Relaxed point defects in Cu2ZnSiTe4 (I-42m)

Each is one defect in a periodic cell, named by the atoms that it adds and removes. Nearby atoms may have rearranged, and its site needn't be the most stable one. Unless it was free, the lattice is the bulk crystal's, which may come from another functional.

One interstitial Co atom (CoCu12Si6Te24Zn6, charge +3, atomic moments summing to 2 μB), loosely relaxed in r2SCAN+rVV10:
49
Lattice="2.9735 -8.9206 -5.9212 2.9735 8.9206 -5.9212 8.9206 -2.9735 5.9212" pbc="T T T"
Cu 8.942 -0.036 -8.862
Cu 5.952 2.966 -8.868
Cu 5.924 -3.003 -8.823
Te 4.497 4.49 -7.465
Te 7.387 -4.516 -7.41
Te 10.426 -1.473 -7.374
Te 4.489 -1.449 -7.436
Te 7.404 1.433 -7.449
Si 5.908 -5.952 -5.91
Zn 2.978 -2.952 -5.872
Si 5.955 -0.002 -5.914
Zn 2.994 2.981 -5.906
Si 5.946 5.947 -5.905
Zn 8.868 -3.007 -5.838
Te 7.391 -7.393 -4.365
Te 10.467 1.443 -4.352
Te 4.53 1.456 -4.375
Te 7.384 4.466 -4.381
Te 4.462 7.362 -4.364
Te 4.503 -4.502 -4.349
Te 10.452 -4.515 -4.349
Te 7.383 -1.425 -4.345
Te 13.326 -1.446 -4.345
Cu 2.985 0.038 -2.96
Cu 8.938 -5.966 -2.936
Cu 5.967 -2.978 -2.94
Cu 11.885 -2.973 -2.929
Cu 8.937 0.002 -2.944
Cu 5.936 2.978 -2.916
Cu 8.903 5.971 -2.931
Te 10.378 -7.464 -1.495
Te 7.477 -4.441 -1.533
Te 4.422 -1.523 -1.533
Te 10.37 -1.523 -1.502
Te 1.51 1.521 -1.538
Te 7.493 1.539 -1.54
Te 10.37 4.426 -1.527
Zn 11.879 -11.854 0.013
Si 8.945 -8.902 0.032
Zn 5.991 -5.975 0
Si 8.92 -2.986 0
Zn 5.994 0.051 -0.001
Si 8.924 2.991 0.014
Co 4.393 -1.598 1.408
Te 10.363 1.536 1.544
Te 10.363 -4.395 1.572
Te 7.482 -1.512 1.561
Cu 8.935 -5.935 2.976
Cu 8.925 0.036 2.99

One interstitial Co atom (CoCu12Si6Te24Zn6, charge +1, atomic moments summing to 1.9 μB), loosely relaxed in r2SCAN+rVV10:
49
Lattice="2.9735 -8.9206 -5.9212 2.9735 8.9206 -5.9212 8.9206 -2.9735 5.9212" pbc="T T T"
Cu 5.965 -2.955 -8.865
Cu 5.917 2.978 -8.886
Te 7.362 -4.56 -7.497
Te 4.485 -1.446 -7.476
Te 10.421 -1.442 -7.497
Te 7.36 1.438 -7.481
Te 4.481 4.512 -7.479
Zn 8.767 -2.911 -6.036
Si 5.901 -5.942 -5.93
Zn 14.816 -2.997 -5.914
Zn 2.978 -2.923 -5.879
Si 5.921 0.006 -5.948
Si 11.824 -0.036 -5.908
Zn 8.871 2.96 -5.931
Si 5.916 5.949 -5.925
Te 7.378 -7.375 -4.408
Te 4.475 -4.505 -4.388
Te 10.363 -4.334 -4.44
Te 7.319 -1.459 -4.409
Te 13.316 -1.432 -4.39
Te 4.47 1.411 -4.412
Te 10.422 1.45 -4.4
Te 7.366 4.512 -4.398
Te 4.494 7.408 -4.394
Co 11.05 -6.754 -4.045
Cu 5.938 -8.9 -2.978
Cu 8.926 -5.912 -2.964
Cu 5.916 -2.992 -2.951
Cu 2.934 -0.005 -2.97
Cu 8.894 -0.04 -3.046
Cu 5.92 2.951 -3.025
Cu 11.851 2.971 -2.956
Cu 8.903 5.948 -2.968
Cu 11.891 -2.96 -2.947
Te 10.303 -1.555 -1.572
Te 4.376 -1.543 -1.555
Te 7.448 1.489 -1.625
Te 10.361 -7.459 -1.497
Te 7.438 -4.434 -1.532
Te 1.486 1.505 -1.532
Te 10.312 4.393 -1.532
Zn 11.918 -0.109 -0.11
Si 8.849 2.922 -0.063
Si 8.887 -2.98 -0.003
Zn 5.911 -0.003 -0.038
Te 10.313 -4.414 1.543
Te 7.454 -1.517 1.527
Te 10.507 1.485 1.495
Cu 8.936 0.034 2.958

One interstitial Co atom (CoCu12Si6Te24Zn6, charge -1), loosely relaxed in r2SCAN+rVV10:
49
Lattice="2.9735 -8.9206 -5.9212 2.9735 8.9206 -5.9212 8.9206 -2.9735 5.9212" pbc="T T T"
Cu 5.95 2.968 -8.873
Cu 5.948 -2.866 -8.801
Te 4.433 -1.388 -7.451
Te 10.471 -1.426 -7.467
Te 4.528 4.511 -7.455
Te 7.354 -4.461 -7.414
Te 7.381 1.424 -7.435
Si 5.941 -5.971 -5.909
Zn 2.992 -3.02 -5.915
Zn 8.966 -2.978 -5.916
Si 5.948 -0.031 -5.904
Zn 8.927 2.932 -5.886
Zn 3.004 2.977 -5.915
Te 7.39 -7.38 -4.377
Te 4.522 -4.517 -4.37
Te 10.46 -4.487 -4.393
Te 7.388 -1.498 -4.401
Te 13.34 -1.436 -4.384
Te 4.455 1.381 -4.425
Te 7.398 4.538 -4.399
Te 4.51 7.397 -4.388
Te 10.452 1.402 -4.343
Cu 5.721 3.135 -3.139
Cu 5.946 -8.913 -2.955
Cu 8.932 -5.928 -2.976
Cu 11.823 -2.896 -2.959
Cu 5.938 -2.976 -2.91
Cu 2.973 -0.044 -2.91
Cu 8.835 0.008 -2.937
Cu 11.857 2.966 -2.905
Cu 8.941 5.941 -2.931
Te 7.291 1.611 -1.806
Te 10.382 -7.486 -1.567
Te 7.472 -4.465 -1.516
Te 4.487 -1.478 -1.461
Te 10.287 -1.492 -1.484
Te 1.513 1.508 -1.523
Te 10.296 4.349 -1.473
Si 8.94 -8.903 0.001
Si 8.95 -3.06 0.04
Si 2.995 -2.941 -0.01
Zn 6.094 0.151 0.025
Si 8.815 2.8 0.023
Zn 11.855 5.909 -0.018
Co 8.561 0.687 0.141
Te 7.562 -1.558 1.526
Te 10.4 -4.501 1.572
Te 10.519 1.483 1.605
Cu 8.954 0.024 2.909

One interstitial Co atom (CoCu12Si6Te24Zn6, atomic moments summing to 1.1 μB), loosely relaxed in r2SCAN+rVV10:
49
Lattice="2.9735 -8.9206 -5.9212 2.9735 8.9206 -5.9212 8.9206 -2.9735 5.9212" pbc="T T T"
Cu 5.937 2.979 -8.873
Cu 6.006 -2.963 -8.833
Te 7.399 -4.576 -7.472
Te 4.521 -1.444 -7.466
Te 10.446 -1.449 -7.467
Te 7.38 1.434 -7.466
Te 4.492 4.505 -7.459
Zn 8.88 -3.005 -5.975
Si 5.922 -5.959 -5.924
Zn 2.99 -2.95 -5.923
Zn 14.815 -3.005 -5.907
Si 5.945 -0.005 -5.931
Si 11.883 -0.004 -5.933
Zn 8.888 2.955 -5.909
Si 5.933 5.952 -5.922
Te 7.395 -7.392 -4.393
Te 4.492 -4.505 -4.386
Te 10.446 -4.363 -4.366
Te 7.344 -1.503 -4.432
Te 13.334 -1.427 -4.38
Te 4.464 1.393 -4.418
Te 10.438 1.429 -4.398
Te 7.371 4.511 -4.389
Te 4.507 7.4 -4.386
Co 10.912 -6.913 -4.166
Cu 8.911 -0.081 -3.078
Cu 5.954 -8.921 -2.956
Cu 8.903 -5.911 -2.979
Cu 2.95 -0.031 -2.954
Cu 5.914 2.932 -3.045
Cu 5.927 -2.99 -2.935
Cu 11.926 -2.925 -2.895
Cu 11.853 2.958 -2.942
Cu 8.915 5.934 -2.949
Te 7.472 1.472 -1.69
Te 10.388 -7.451 -1.554
Te 7.451 -4.435 -1.514
Te 4.41 -1.537 -1.526
Te 10.319 -1.533 -1.537
Te 1.506 1.494 -1.523
Te 10.305 4.362 -1.504
Si 8.911 -2.99 0.006
Zn 11.884 -0.053 -0.038
Zn 5.993 0.04 -0.025
Si 8.817 2.868 -0.029
Te 10.339 -4.444 1.542
Te 7.471 -1.533 1.537
Te 10.495 1.521 1.543
Cu 8.952 -0.013 2.944

One interstitial Co atom (CoCu12Si6Te24Zn6, charge +2, atomic moments summing to 1.1 μB), loosely relaxed in r2SCAN+rVV10:
49
Lattice="2.9735 -8.9206 -5.9212 2.9735 8.9206 -5.9212 8.9206 -2.9735 5.9212" pbc="T T T"
Cu 5.985 -2.971 -8.857
Cu 5.939 2.969 -8.877
Te 7.38 -4.575 -7.484
Te 4.499 -1.462 -7.467
Te 10.437 -1.458 -7.491
Te 7.377 1.426 -7.473
Te 4.49 4.494 -7.472
Zn 8.782 -2.922 -6.027
Si 5.915 -5.961 -5.923
Zn 14.832 -3.005 -5.894
Zn 3.002 -2.931 -5.862
Si 5.936 -0.005 -5.944
Si 11.844 -0.046 -5.902
Zn 8.884 2.946 -5.926
Si 5.934 5.937 -5.924
Te 7.398 -7.391 -4.398
Te 4.495 -4.519 -4.377
Te 10.376 -4.343 -4.423
Te 7.333 -1.471 -4.402
Te 13.332 -1.441 -4.374
Te 4.482 1.402 -4.405
Te 10.437 1.44 -4.393
Te 7.382 4.499 -4.393
Te 4.512 7.39 -4.382
Co 11.085 -6.749 -4.021
Cu 5.955 -8.912 -2.972
Cu 8.95 -5.924 -2.954
Cu 2.959 -0.012 -2.961
Cu 8.907 -0.049 -3.044
Cu 5.933 2.945 -3.024
Cu 11.87 2.964 -2.952
Cu 8.92 5.934 -2.965
Cu 5.937 -3.002 -2.947
Cu 11.906 -2.968 -2.938
Te 10.313 -1.564 -1.568
Te 7.451 1.469 -1.625
Te 10.385 -7.464 -1.487
Te 7.449 -4.454 -1.529
Te 4.398 -1.557 -1.548
Te 1.494 1.487 -1.527
Te 10.327 4.379 -1.512
Zn 11.925 -0.122 -0.106
Si 8.853 2.903 -0.061
Si 8.902 -2.998 -0.001
Zn 5.926 -0.024 -0.028
Te 7.472 -1.533 1.536
Te 10.523 1.469 1.51
Te 10.333 -4.421 1.555
Cu 8.952 0.026 2.965
